Relaxed point defects in PoO2 (Pbca)

Each is one defect in a periodic cell, named by the atoms that it adds and removes. Nearby atoms may have rearranged, and its site needn't be the most stable one. Unless it was free, the lattice is the bulk crystal's, which may come from another functional.

O in place of one Po atom (O65Po31, charge +2), loosely relaxed in r2SCAN:
96
Lattice="0 -11.7288 0 0 -5.8644 10.833 -11.4173 -5.8644 0" pbc="T T T"
O -9.254 -15.486 0.432
O -3.619 -9.759 0.438
O -4.896 -6.721 0.422
O -10.579 -12.601 0.462
O -9.435 -9.65 0.494
O -3.711 -3.846 0.49
O -5.005 -12.705 0.584
O -10.901 -6.644 0.684
Po -5.582 -5.028 1.437
Po -3.069 -13.861 1.48
O -0.081 -11.559 1.451
Po -5.529 -10.902 1.524
Po -11.239 -10.847 1.462
Po -2.952 -7.918 1.523
Po -8.793 -13.854 1.566
Po -8.728 -7.887 1.574
O -1.019 -12.103 2.244
O -7.221 -6.145 2.301
O -1.481 -6.115 2.305
O -7.117 -14.849 2.417
O -7.229 -8.986 2.406
O -1.462 -3.167 2.389
O -7.096 -11.916 2.467
O -1.472 -8.984 2.47
O -4.294 -14.897 3.046
O -9.973 -11.948 2.993
O -4.199 -11.927 3
O -10.039 -9.107 3.023
O -4.271 -6.091 2.969
O -9.917 -14.861 3.081
O -4.233 -9.063 3.116
O -9.82 -18.207 3.415
Po -2.698 -4.991 3.846
Po -8.451 -16.801 3.949
Po -5.906 -13.797 3.918
Po -0.097 -13.763 3.95
Po -8.417 -10.86 3.922
Po -0.155 -7.986 3.907
Po -2.693 -10.758 3.958
Po -5.847 -7.92 3.978
O -1.925 -12.592 4.823
O -7.774 -12.603 4.948
O -2.122 -6.808 4.851
O -0.786 -3.832 4.935
O -6.557 -15.514 4.961
O -0.835 -9.668 4.978
O -6.554 -9.626 4.952
O -7.501 -6.623 5.066
O -3.738 -16.726 5.831
O -3.622 -10.827 5.822
O -10.644 -19.604 5.882
O -9.347 -16.682 5.939
O -10.534 -13.828 5.9
O -4.896 -13.766 5.944
O -9.465 -10.849 5.909
O -4.815 -7.911 5.875
Po -3.016 -6.7 6.772
Po -8.666 -18.435 6.934
Po -11.194 -15.529 6.92
Po -5.594 -15.482 6.875
Po -8.724 -12.591 6.906
Po -2.984 -12.6 6.874
Po -11.232 -9.717 6.866
Po -5.553 -9.644 6.933
O -1.126 -5.841 7.369
O -7.136 -11.452 7.738
O -1.403 -11.543 7.735
O -1.639 -14.659 7.793
O -7.16 -14.402 7.756
O -7.065 -8.485 7.757
O -1.38 -8.535 7.843
O -7.142 -17.364 7.865
O -4.264 -11.54 8.347
O -9.972 -20.238 8.463
O -9.953 -17.353 8.497
O -10.026 -14.399 8.504
O -10.011 -11.466 8.504
O -4.285 -8.598 8.453
O -3.778 -17.14 8.631
O -4.297 -14.393 8.561
Po -0.313 -6.649 9.137
Po -5.882 -12.573 9.306
Po -2.675 -9.653 9.32
Po -5.976 -18.498 9.43
Po -8.433 -15.471 9.41
Po -2.754 -15.506 9.373
Po -0.11 -12.594 9.353
Po -8.421 -9.632 9.356
O -1.141 -16.607 9.956
O -7.593 -19.544 10.257
O -6.495 -10.794 10.28
O -0.797 -10.847 10.309
O -2.072 -7.943 10.341
O -6.582 -16.755 10.414
O -2.019 -13.803 10.362
O -7.749 -13.729 10.388

O in place of one Po atom (O65Po31, charge +4), loosely relaxed in r2SCAN:
96
Lattice="0 -11.7288 0 0 -5.8644 10.833 -11.4173 -5.8644 0" pbc="T T T"
O -9.172 -15.591 0.282
O -10.577 -12.615 0.445
O -4.951 -6.619 0.357
O -3.66 -9.71 0.451
O -9.454 -9.623 0.472
O -3.711 -3.807 0.491
O -4.994 -12.681 0.608
O -10.916 -6.605 0.716
Po -8.78 -13.886 1.479
Po -3.072 -13.839 1.491
O -0.05 -11.534 1.521
Po -11.209 -10.858 1.456
Po -2.966 -7.896 1.52
Po -5.578 -4.947 1.511
Po -5.535 -10.887 1.554
Po -8.741 -7.879 1.575
O -0.983 -12.073 2.315
O -7.193 -6.113 2.339
O -1.456 -6.121 2.336
O -7.143 -14.852 2.436
O -7.253 -8.971 2.439
O -1.485 -8.957 2.443
O -1.471 -3.144 2.433
O -7.125 -11.906 2.483
O -9.962 -14.882 2.944
O -9.909 -11.971 2.912
O -4.298 -6.01 2.914
O -4.336 -14.882 3.019
O -4.223 -11.91 3.033
O -10.071 -9.11 3
O -4.222 -9.027 3.114
O -9.786 -18.25 3.431
Po -0.164 -7.987 3.845
Po -5.929 -13.768 3.931
Po -8.417 -10.862 3.92
Po -2.678 -4.969 3.851
Po -8.439 -16.8 3.954
Po -0.097 -13.745 3.956
Po -2.686 -10.741 3.957
Po -5.873 -7.908 3.981
O -1.925 -12.577 4.829
O -2.127 -6.803 4.836
O -6.549 -9.612 4.947
O -0.807 -3.846 4.945
O -6.577 -15.494 4.966
O -7.766 -12.554 5.019
O -0.819 -9.647 4.953
O -7.48 -6.595 5.074
O -3.747 -16.727 5.82
O -3.587 -10.79 5.84
O -10.652 -19.618 5.896
O -10.492 -13.844 5.886
O -4.899 -13.761 5.937
O -9.657 -10.944 5.852
O -4.825 -7.905 5.904
O -9.348 -16.685 5.956
Po -11.256 -9.761 6.829
Po -3.006 -6.687 6.76
Po -8.674 -18.422 6.939
Po -11.191 -15.533 6.922
Po -5.614 -15.469 6.874
Po -8.869 -12.631 6.904
Po -2.995 -12.614 6.879
Po -5.454 -9.661 6.906
O -1.091 -5.848 7.382
O -1.718 -14.672 7.79
O -7.158 -14.358 7.752
O -1.419 -11.572 7.782
O -7.14 -17.38 7.883
O -7.435 -11.232 7.899
O -7.042 -8.589 7.858
O -1.366 -8.538 7.86
O -4.326 -11.532 8.3
O -9.746 -20.361 8.411
O -4.246 -8.609 8.406
O -9.963 -17.374 8.481
O -10.002 -14.4 8.466
O -3.795 -17.103 8.625
O -4.379 -14.347 8.618
O -9.961 -11.426 8.596
Po -0.341 -6.603 9.214
Po -5.89 -12.598 9.327
Po -8.249 -9.72 9.264
Po -2.648 -9.644 9.32
Po -8.422 -15.473 9.405
Po -2.789 -15.479 9.386
Po -0.126 -12.606 9.352
Po -5.963 -18.486 9.466
O -1.188 -16.598 10.006
O -6.622 -10.712 10.236
O -7.524 -19.625 10.273
O -0.793 -10.895 10.298
O -2.055 -7.926 10.336
O -6.609 -16.773 10.445
O -7.693 -13.759 10.402
O -2.029 -13.769 10.361

O in place of one Po atom (O65Po31, charge -2), loosely relaxed in r2SCAN:
96
Lattice="0 -11.7288 0 0 -5.8644 10.833 -11.4173 -5.8644 0" pbc="T T T"
O -10.602 -7.411 0.434
O -9.314 -15.55 0.452
O -10.622 -12.616 0.469
O -4.938 -12.604 0.496
O -3.692 -9.624 0.485
O -4.912 -6.74 0.454
O -3.682 -3.865 0.465
O -9.186 -9.849 0.558
O -0.63 -11.058 1.245
Po -8.77 -13.863 1.486
Po -3.017 -13.853 1.45
Po -11.212 -10.83 1.464
Po -5.547 -10.821 1.523
Po -8.785 -7.936 1.462
Po -3.018 -7.858 1.503
Po -5.564 -5.013 1.482
O -1.489 -11.863 2.072
O -7.089 -14.855 2.318
O -1.454 -3.186 2.324
O -7.127 -11.92 2.418
O -7.117 -9.047 2.434
O -7.133 -6.108 2.354
O -1.4 -6.045 2.361
O -1.555 -8.893 2.552
O -9.991 -11.909 3.008
O -4.288 -11.88 3.033
O -10.026 -9.095 2.998
O -4.294 -9.018 3.033
O -4.244 -6.086 3.02
O -4.287 -14.877 3.054
O -9.897 -14.848 3.113
O -9.872 -18.135 3.269
Po -2.672 -10.743 3.848
Po -8.49 -16.8 3.901
Po -5.893 -13.798 3.896
Po -0.071 -13.719 3.892
Po -8.389 -10.861 3.912
Po -0.138 -7.951 3.909
Po -5.894 -7.914 3.924
Po -2.639 -4.967 3.915
O -1.995 -12.538 4.802
O -6.538 -15.522 4.917
O -7.768 -12.613 4.944
O -0.79 -9.677 4.946
O -0.832 -3.799 4.921
O -6.536 -9.65 4.955
O -7.602 -6.68 5.023
O -1.956 -6.67 4.968
O -10.593 -19.646 5.848
O -3.643 -10.779 5.837
O -9.381 -16.716 5.892
O -3.674 -16.665 5.891
O -10.605 -13.759 5.949
O -4.89 -13.758 5.889
O -9.405 -10.844 5.939
O -4.834 -7.894 5.878
Po -2.981 -12.539 6.804
Po -8.678 -18.452 6.92
Po -11.247 -15.509 6.917
Po -5.555 -15.501 6.863
Po -8.728 -12.558 6.931
Po -11.323 -9.663 6.882
Po -5.533 -9.584 6.893
Po -2.945 -6.617 6.943
O -1.456 -14.389 7.734
O -7.096 -11.491 7.733
O -1.401 -11.487 7.7
O -7.118 -8.488 7.707
O -7.137 -17.332 7.781
O -7.136 -14.421 7.751
O -1.447 -8.588 7.773
O -1.413 -5.513 7.787
O -4.247 -11.535 8.41
O -10.05 -20.291 8.506
O -9.947 -17.368 8.493
O -4.22 -17.308 8.527
O -10.036 -14.449 8.55
O -4.276 -14.433 8.491
O -4.3 -8.553 8.516
O -9.9 -11.533 8.658
Po -5.872 -12.572 9.303
Po -0.144 -12.586 9.337
Po -2.694 -9.691 9.302
Po -5.863 -18.448 9.37
Po -8.35 -15.555 9.375
Po -2.721 -15.488 9.367
Po -8.438 -9.626 9.374
Po -0.009 -6.917 9.523
O -7.72 -19.562 10.297
O -6.529 -16.676 10.325
O -7.713 -13.795 10.339
O -6.526 -10.832 10.318
O -0.799 -10.809 10.289
O -2.034 -7.989 10.335
O -2.004 -13.736 10.365
O -1.05 -17.016 10.709

O in place of one Po atom (O65Po31, charge -4), loosely relaxed in r2SCAN:
96
Lattice="0 -11.7288 0 0 -5.8644 10.833 -11.4173 -5.8644 0" pbc="T T T"
O -9.381 -15.463 0.398
O -10.742 -7.443 0.357
O -3.682 -3.882 0.444
O -10.617 -12.604 0.47
O -4.963 -12.567 0.496
O -9.272 -9.811 0.513
O -3.617 -9.753 0.495
O -4.954 -6.788 0.466
Po -8.935 -7.86 1.38
Po -5.516 -4.997 1.431
Po -8.79 -13.807 1.457
Po -3.017 -13.737 1.505
Po -11.252 -10.819 1.468
Po -5.576 -10.79 1.506
Po -3 -7.978 1.488
O -9.819 -17.405 2.263
O -7.143 -14.892 2.297
O -1.409 -6.095 2.348
O -1.503 -3.222 2.312
O -7.182 -11.886 2.373
O -7.17 -9.001 2.41
O -1.674 -12.201 2.468
O -1.516 -9.033 2.464
O -7.041 -6.066 2.462
O -10.143 -9.064 2.92
O -10.026 -11.888 3.006
O -4.332 -9.018 2.964
O -4.246 -6.101 2.973
O -4.289 -14.867 3.095
O -4.382 -11.894 3.06
O -9.823 -14.743 3.162
O -9.824 -18.204 3.565
Po -2.611 -10.922 3.829
Po -8.333 -16.635 3.852
Po -5.906 -13.781 3.902
Po -0.245 -13.769 3.877
Po -8.417 -10.83 3.885
Po -0.169 -8.003 3.879
Po -5.94 -7.915 3.858
Po -2.694 -5.018 3.877
O -6.609 -15.498 4.88
O -7.772 -12.563 4.914
O -6.57 -9.657 4.927
O -0.75 -9.746 4.885
O -2.047 -6.765 4.889
O -0.874 -3.824 4.928
O -2.003 -12.596 5.026
O -7.526 -18.33 5.058
O -10.6 -19.649 5.821
O -3.753 -16.732 5.812
O -4.93 -13.761 5.849
O -4.839 -7.943 5.845
O -9.314 -16.585 5.948
O -10.661 -13.742 5.907
O -9.419 -10.824 5.912
O -3.697 -10.84 5.918
Po -8.677 -18.377 6.844
Po -11.241 -15.485 6.918
Po -5.528 -15.471 6.944
Po -8.757 -12.547 6.924
Po -3.038 -12.54 6.919
Po -11.298 -9.636 6.854
Po -5.555 -9.599 6.867
Po -3.001 -6.679 6.863
O -1.467 -5.509 7.595
O -7.164 -14.414 7.745
O -7.11 -11.507 7.72
O -1.463 -8.552 7.744
O -7.141 -8.468 7.679
O -7.158 -17.315 7.818
O -1.434 -14.401 7.754
O -1.453 -11.497 7.783
O -4.261 -17.338 8.447
O -10.002 -14.442 8.417
O -4.389 -14.424 8.447
O -10.033 -20.253 8.475
O -10.001 -17.322 8.508
O -4.283 -11.491 8.549
O -4.346 -8.557 8.505
O -9.895 -11.494 8.582
Po -8.422 -15.537 9.333
Po -5.9 -12.595 9.321
Po -0.162 -12.579 9.337
Po -8.454 -9.584 9.347
Po -2.732 -9.64 9.337
Po -5.887 -18.42 9.354
Po -2.565 -15.611 9.367
Po -0.163 -6.688 9.497
O -7.73 -19.525 10.285
O -0.911 -16.677 10.263
O -6.524 -16.631 10.311
O -7.842 -13.736 10.295
O -0.855 -10.835 10.317
O -2.111 -7.854 10.323
O -1.983 -13.826 10.35
O -6.581 -10.849 10.354

O in place of one Po atom (O65Po31, charge -6), loosely relaxed in r2SCAN:
96
Lattice="0 -11.7288 0 0 -5.8644 10.833 -11.4173 -5.8644 0" pbc="T T T"
O -9.321 -15.547 0.435
O -10.606 -12.598 0.446
O -4.898 -12.57 0.432
O -9.304 -9.77 0.402
O -10.611 -7.139 0.435
O -3.731 -3.934 0.387
O -3.572 -9.757 0.502
O -4.947 -6.821 0.454
Po -11.237 -10.756 1.446
Po -8.859 -7.906 1.44
Po -5.498 -5.013 1.432
Po -8.809 -13.863 1.495
Po -2.947 -13.75 1.513
Po -5.477 -10.857 1.534
Po -3.001 -7.972 1.492
O -1.498 -3.315 2.208
O -7.108 -14.849 2.282
O -7.18 -11.886 2.345
O -1.585 -12.284 2.361
O -7.135 -8.998 2.419
O -7.078 -6.079 2.397
O -1.364 -6.057 2.356
O -1.473 -8.982 2.481
O -9.979 -9.091 2.835
O -4.307 -8.991 2.933
O -4.188 -6.07 2.928
O -9.996 -11.873 2.987
O -4.37 -11.949 2.978
O -4.32 -14.919 3.079
O -9.932 -14.827 3.106
O -9.704 -18.247 3.201
Po -8.403 -10.808 3.841
Po -5.885 -7.908 3.841
Po -2.619 -4.867 3.849
Po -8.399 -16.762 3.91
Po -5.887 -13.794 3.872
Po -0.083 -13.369 3.927
Po -2.328 -10.983 3.94
Po -0.228 -7.836 3.864
O -0.352 -11.376 4.569
O -1.992 -6.619 4.837
O -6.568 -15.542 4.863
O -2.312 -12.974 4.866
O -7.782 -12.584 4.89
O -6.494 -9.652 4.897
O -0.83 -3.899 4.921
O -7.571 -6.677 5.008
O -1.27 -9.139 5.142
O -3.723 -16.695 5.806
O -10.57 -13.734 5.843
O -4.807 -7.921 5.827
O -10.611 -19.592 5.861
O -9.256 -16.669 5.907
O -4.951 -13.755 5.873
O -3.553 -10.878 5.913
O -9.415 -10.823 5.873
Po -11.366 -15.445 6.806
Po -11.347 -9.697 6.761
Po -5.496 -9.615 6.849
Po -2.967 -6.662 6.803
Po -8.688 -18.438 6.892
Po -5.546 -15.49 6.892
Po -8.726 -12.559 6.869
Po -3.019 -12.625 6.88
O -1.408 -5.523 7.549
O -7.191 -14.417 7.627
O -1.454 -14.441 7.716
O -7.067 -11.506 7.661
O -1.394 -11.538 7.694
O -7.093 -8.531 7.653
O -7.124 -17.363 7.754
O -1.388 -8.537 7.844
O -4.209 -17.392 8.408
O -10.028 -14.463 8.396
O -4.392 -14.459 8.445
O -9.99 -20.222 8.524
O -9.966 -17.366 8.451
O -4.257 -11.494 8.53
O -4.29 -8.573 8.456
O -9.881 -11.49 8.572
Po -5.87 -18.416 9.341
Po -2.563 -15.603 9.35
Po -8.419 -15.509 9.268
Po -5.887 -12.606 9.295
Po -0.12 -12.603 9.317
Po -2.729 -9.682 9.352
Po -8.439 -9.597 9.355
Po -0.087 -6.662 9.526
O -0.878 -16.633 10.217
O -7.76 -13.77 10.207
O -7.706 -19.56 10.293
O -6.493 -16.658 10.262
O -1.992 -13.818 10.311
O -6.565 -10.881 10.328
O -0.824 -10.839 10.286
O -2.07 -7.908 10.362

O in place of one Po atom (O65Po31, charge +1, atomic moments summing to 0.9 μB), loosely relaxed in r2SCAN:
96
Lattice="0 -11.7288 0 0 -5.8644 10.833 -11.4173 -5.8644 0" pbc="T T T"
O -9.243 -15.496 0.444
O -3.611 -9.76 0.439
O -4.898 -6.732 0.429
O -10.574 -12.613 0.461
O -9.436 -9.647 0.479
O -3.714 -3.847 0.471
O -4.998 -12.696 0.578
O -11.002 -6.625 0.702
O -0.196 -11.489 1.414
Po -5.575 -5.032 1.445
Po -3.037 -13.884 1.474
Po -5.521 -10.899 1.525
Po -11.237 -10.847 1.462
Po -2.955 -7.913 1.528
Po -8.778 -13.852 1.563
Po -8.739 -7.877 1.588
O -1.175 -12.006 2.201
O -7.187 -6.136 2.316
O -1.463 -6.123 2.318
O -1.467 -3.241 2.331
O -7.102 -14.848 2.404
O -7.224 -8.976 2.404
O -7.097 -11.913 2.46
O -1.477 -8.977 2.483
O -9.967 -11.952 3
O -4.203 -11.92 3.014
O -10.008 -9.11 3.016
O -4.246 -6.102 2.964
O -9.91 -14.858 3.075
O -4.276 -14.906 3.059
O -4.254 -9.043 3.077
O -9.79 -18.221 3.36
Po -8.447 -16.812 3.944
Po -5.889 -13.799 3.914
Po -8.414 -10.86 3.927
Po -0.144 -7.983 3.904
Po -2.674 -4.993 3.854
Po -0.074 -13.795 3.967
Po -2.688 -10.761 3.968
Po -5.849 -7.911 3.966
O -1.997 -12.568 4.856
O -6.538 -9.631 4.943
O -2.114 -6.82 4.86
O -0.763 -3.894 4.941
O -6.53 -15.52 4.954
O -7.766 -12.612 4.952
O -0.806 -9.682 4.969
O -7.51 -6.626 5.076
O -3.713 -16.725 5.84
O -10.619 -19.642 5.908
O -9.368 -16.708 5.924
O -10.538 -13.825 5.903
O -4.895 -13.765 5.937
O -9.452 -10.848 5.919
O -3.632 -10.788 5.853
O -4.812 -7.918 5.87
Po -3.005 -6.709 6.783
Po -8.669 -18.442 6.944
Po -11.203 -15.526 6.924
Po -5.587 -15.489 6.875
Po -8.722 -12.596 6.917
Po -2.988 -12.582 6.87
Po -11.231 -9.73 6.876
Po -5.547 -9.637 6.935
O -1.12 -5.851 7.371
O -7.166 -14.403 7.724
O -7.135 -11.459 7.742
O -1.398 -11.535 7.724
O -1.648 -14.664 7.777
O -7.069 -8.476 7.759
O -1.403 -8.549 7.815
O -7.128 -17.362 7.857
O -4.269 -11.509 8.375
O -9.975 -20.241 8.499
O -9.95 -17.356 8.505
O -10.029 -14.392 8.511
O -10 -11.468 8.529
O -4.293 -8.583 8.464
O -3.788 -17.144 8.642
O -4.312 -14.4 8.58
Po -0.305 -6.648 9.163
Po -5.877 -12.573 9.314
Po -2.686 -9.657 9.311
Po -5.969 -18.488 9.437
Po -8.431 -15.462 9.406
Po -2.76 -15.495 9.376
Po -0.103 -12.597 9.357
Po -8.416 -9.632 9.36
O -1.141 -16.591 9.923
O -7.587 -19.543 10.263
O -2.016 -13.798 10.35
O -6.506 -10.807 10.295
O -0.794 -10.846 10.312
O -2.071 -7.934 10.326
O -6.575 -16.743 10.408
O -7.738 -13.728 10.368

O in place of one Po atom (O65Po31, charge -1, atomic moments summing to 0.9 μB), loosely relaxed in r2SCAN:
96
Lattice="0 -11.7288 0 0 -5.8644 10.833 -11.4173 -5.8644 0" pbc="T T T"
O -10.58 -7.41 0.405
O -9.317 -15.552 0.464
O -10.625 -12.608 0.466
O -4.958 -12.588 0.493
O -3.675 -9.639 0.493
O -4.908 -6.742 0.451
O -3.686 -3.868 0.464
O -9.162 -9.862 0.582
O -0.614 -10.991 1.216
Po -3.037 -13.877 1.44
Po -8.779 -13.863 1.494
Po -11.214 -10.825 1.463
Po -5.538 -10.813 1.534
Po -8.78 -7.937 1.474
Po -3.007 -7.868 1.499
Po -5.573 -5.028 1.485
O -1.36 -11.811 2.005
O -7.103 -14.854 2.332
O -1.459 -3.161 2.324
O -7.117 -11.913 2.42
O -7.139 -6.115 2.356
O -1.402 -6.04 2.359
O -7.112 -9.043 2.452
O -1.52 -8.898 2.521
O -4.296 -14.876 3.03
O -9.994 -11.909 3.001
O -4.274 -11.867 3.026
O -10.026 -9.095 3.009
O -4.249 -6.08 3.016
O -9.917 -14.849 3.106
O -4.272 -9.028 3.088
O -9.887 -18.13 3.256
Po -8.499 -16.804 3.893
Po -5.903 -13.795 3.888
Po -0.065 -13.736 3.921
Po -8.39 -10.848 3.901
Po -2.728 -10.715 3.936
Po -5.9 -7.905 3.945
Po -0.144 -7.934 3.9
Po -2.647 -4.97 3.912
O -2.009 -12.531 4.81
O -6.547 -15.519 4.913
O -7.755 -12.606 4.925
O -0.817 -3.815 4.924
O -0.847 -9.65 4.963
O -6.554 -9.635 4.975
O -7.609 -6.68 5.02
O -1.975 -6.674 4.959
O -3.646 -10.76 5.832
O -10.595 -19.657 5.86
O -9.398 -16.728 5.882
O -3.684 -16.665 5.887
O -10.592 -13.783 5.939
O -4.896 -13.763 5.89
O -9.408 -10.854 5.933
O -4.857 -7.878 5.903
Po -5.568 -15.509 6.846
Po -2.977 -12.574 6.827
Po -8.692 -18.451 6.921
Po -11.259 -15.533 6.887
Po -8.702 -12.565 6.9
Po -11.322 -9.688 6.895
Po -5.555 -9.573 6.913
Po -2.953 -6.608 6.945
O -1.481 -14.393 7.715
O -7.091 -11.489 7.722
O -1.409 -11.485 7.687
O -7.125 -8.485 7.733
O -7.154 -17.33 7.79
O -7.136 -14.436 7.772
O -1.414 -8.575 7.794
O -1.411 -5.509 7.772
O -4.248 -11.538 8.391
O -10.064 -20.305 8.518
O -9.951 -17.371 8.489
O -4.22 -17.294 8.53
O -4.259 -14.432 8.481
O -4.306 -8.542 8.528
O -10.096 -14.448 8.589
O -9.883 -11.582 8.624
Po -2.731 -15.479 9.349
Po -5.874 -12.568 9.3
Po -0.142 -12.581 9.341
Po -2.688 -9.683 9.299
Po -5.865 -18.454 9.364
Po -8.305 -15.581 9.411
Po -11.348 -12.89 9.439
Po -8.443 -9.625 9.388
O -7.718 -19.567 10.299
O -6.549 -16.659 10.315
O -6.533 -10.839 10.311
O -0.801 -10.803 10.284
O -2.021 -7.998 10.335
O -7.692 -13.814 10.357
O -2.02 -13.728 10.36
O -0.982 -16.957 10.725

O in place of one Po atom (O65Po31, charge -3, atomic moments summing to 0.9 μB), loosely relaxed in r2SCAN:
96
Lattice="0 -11.7288 0 0 -5.8644 10.833 -11.4173 -5.8644 0" pbc="T T T"
O -10.624 -7.295 0.302
O -9.353 -15.503 0.411
O -3.688 -3.873 0.411
O -10.61 -12.601 0.47
O -4.933 -12.581 0.488
O -9.276 -9.779 0.506
O -3.596 -9.781 0.506
O -4.971 -6.794 0.466
Po -8.873 -7.92 1.348
Po -5.535 -4.999 1.431
Po -8.793 -13.838 1.468
Po -3.001 -13.755 1.478
Po -11.281 -10.848 1.456
Po -5.567 -10.812 1.477
Po -3.002 -8.002 1.468
O -7.121 -14.864 2.328
O -7.135 -8.988 2.338
O -1.423 -6.112 2.31
O -1.495 -3.242 2.29
O -7.158 -11.902 2.362
O -10.115 -17.649 2.528
O -1.688 -12.204 2.469
O -1.527 -9.05 2.46
O -7.085 -6.008 2.451
O -10.029 -11.883 3.024
O -4.344 -9.011 2.964
O -10.028 -8.908 2.981
O -4.274 -6.105 2.97
O -4.282 -14.865 3.082
O -9.867 -14.79 3.118
O -4.395 -11.918 3.081
Po -2.614 -10.924 3.825
Po -5.928 -7.917 3.832
O -10.349 -17.664 3.859
Po -0.301 -13.796 3.895
Po -5.849 -13.727 3.88
Po -8.416 -10.839 3.875
Po -0.179 -8.008 3.864
Po -2.711 -5.03 3.869
Po -8.225 -16.526 3.993
O -6.6 -15.526 4.858
O -7.757 -12.567 4.895
O -6.562 -9.657 4.891
O -0.807 -9.709 4.905
O -2.053 -6.768 4.866
O -0.88 -3.849 4.929
O -7.673 -18.351 4.967
O -2 -12.595 5.03
O -10.661 -19.638 5.846
O -3.757 -16.742 5.796
O -4.919 -13.796 5.844
O -4.857 -7.924 5.827
O -10.64 -13.743 5.884
O -9.396 -10.822 5.893
O -3.696 -10.846 5.936
O -9.161 -16.492 6.048
Po -5.564 -9.593 6.842
Po -8.697 -18.38 6.875
Po -11.23 -15.464 6.906
Po -8.731 -12.544 6.902
Po -3.037 -12.534 6.931
Po -11.291 -9.651 6.867
Po -3 -6.697 6.852
Po -5.468 -15.484 6.994
O -1.493 -5.498 7.585
O -7.098 -11.507 7.704
O -7.15 -8.471 7.666
O -1.432 -8.547 7.727
O -7.142 -17.369 7.833
O -7.145 -14.449 7.766
O -1.422 -14.424 7.785
O -1.443 -11.508 7.798
O -4.288 -17.358 8.404
O -9.994 -14.444 8.415
O -4.379 -14.437 8.436
O -10.028 -20.256 8.469
O -9.999 -17.356 8.485
O -9.887 -11.498 8.534
O -4.316 -8.568 8.468
O -4.255 -11.488 8.565
Po -5.885 -18.46 9.341
Po -8.392 -15.545 9.29
Po -5.891 -12.59 9.316
Po -0.16 -12.608 9.328
Po -8.451 -9.6 9.349
Po -2.723 -9.645 9.329
Po -2.513 -15.642 9.375
Po -0.125 -6.694 9.456
O -0.843 -16.651 10.224
O -7.731 -19.549 10.287
O -6.518 -16.666 10.303
O -7.78 -13.775 10.275
O -6.589 -10.858 10.345
O -0.848 -10.855 10.334
O -2.072 -7.861 10.324
O -1.966 -13.853 10.354

O in place of one Po atom (O65Po31, charge -5, atomic moments summing to 0.9 μB), loosely relaxed in r2SCAN:
96
Lattice="0 -11.7288 0 0 -5.8644 10.833 -11.4173 -5.8644 0" pbc="T T T"
O -9.327 -15.54 0.427
O -4.899 -12.569 0.432
O -9.3 -9.781 0.421
O -10.547 -7.162 0.399
O -4.932 -6.801 0.443
O -3.751 -3.923 0.375
O -10.614 -12.601 0.451
O -3.585 -9.752 0.499
Po -11.251 -10.767 1.449
Po -5.504 -5.005 1.423
Po -8.819 -13.865 1.498
Po -2.955 -13.748 1.516
Po -5.471 -10.868 1.534
Po -3.008 -7.967 1.498
Po -8.854 -7.931 1.452
O -1.509 -3.322 2.211
O -7.115 -14.851 2.293
O -7.123 -6.091 2.335
O -1.576 -12.296 2.36
O -7.17 -11.886 2.361
O -7.173 -8.955 2.378
O -1.372 -6.063 2.364
O -1.488 -8.986 2.497
O -9.982 -9.085 2.826
O -4.325 -8.982 2.926
O -4.207 -6.067 2.934
O -10.004 -11.881 2.997
O -4.351 -11.945 2.963
O -9.701 -18.251 3.14
O -4.317 -14.912 3.072
O -9.933 -14.832 3.102
Po -8.411 -16.757 3.893
Po -5.889 -13.799 3.872
Po -0.098 -13.376 3.914
Po -2.31 -10.974 3.937
Po -8.409 -10.829 3.854
Po -5.876 -7.881 3.852
Po -0.236 -7.841 3.876
Po -2.619 -4.866 3.854
O -0.321 -11.372 4.534
O -1.994 -6.622 4.841
O -6.572 -15.544 4.866
O -2.287 -12.966 4.872
O -7.783 -12.594 4.894
O -6.49 -9.645 4.86
O -0.827 -3.906 4.915
O -7.587 -6.679 4.99
O -1.267 -9.147 5.163
O -3.706 -16.687 5.829
O -10.563 -13.736 5.849
O -4.824 -7.904 5.818
O -10.61 -19.591 5.853
O -9.261 -16.665 5.898
O -4.953 -13.757 5.882
O -3.547 -10.877 5.908
O -9.406 -10.831 5.881
Po -11.345 -15.442 6.821
Po -11.338 -9.689 6.756
Po -5.499 -9.618 6.835
Po -2.963 -6.662 6.813
Po -8.695 -18.433 6.886
Po -5.547 -15.492 6.896
Po -8.726 -12.572 6.875
Po -3.013 -12.622 6.875
O -1.379 -5.561 7.576
O -1.458 -14.452 7.715
O -7.186 -14.418 7.665
O -7.072 -11.508 7.671
O -1.391 -11.537 7.699
O -7.095 -8.539 7.651
O -7.129 -17.36 7.759
O -1.347 -8.517 7.885
O -4.203 -17.388 8.414
O -10.013 -14.448 8.411
O -4.28 -8.579 8.421
O -9.985 -20.216 8.512
O -9.96 -17.355 8.459
O -4.388 -14.458 8.467
O -4.265 -11.491 8.523
O -9.91 -11.495 8.565
Po -5.872 -18.417 9.336
Po -8.419 -15.523 9.286
Po -5.879 -12.595 9.295
Po -0.124 -12.603 9.317
Po -8.436 -9.589 9.35
Po -2.579 -15.595 9.354
Po -2.727 -9.675 9.354
Po -0.102 -6.652 9.509
O -0.889 -16.651 10.239
O -7.703 -19.566 10.283
O -6.499 -16.667 10.266
O -7.738 -13.771 10.281
O -1.989 -13.819 10.314
O -6.566 -10.864 10.314
O -0.838 -10.845 10.294
O -2.065 -7.902 10.358
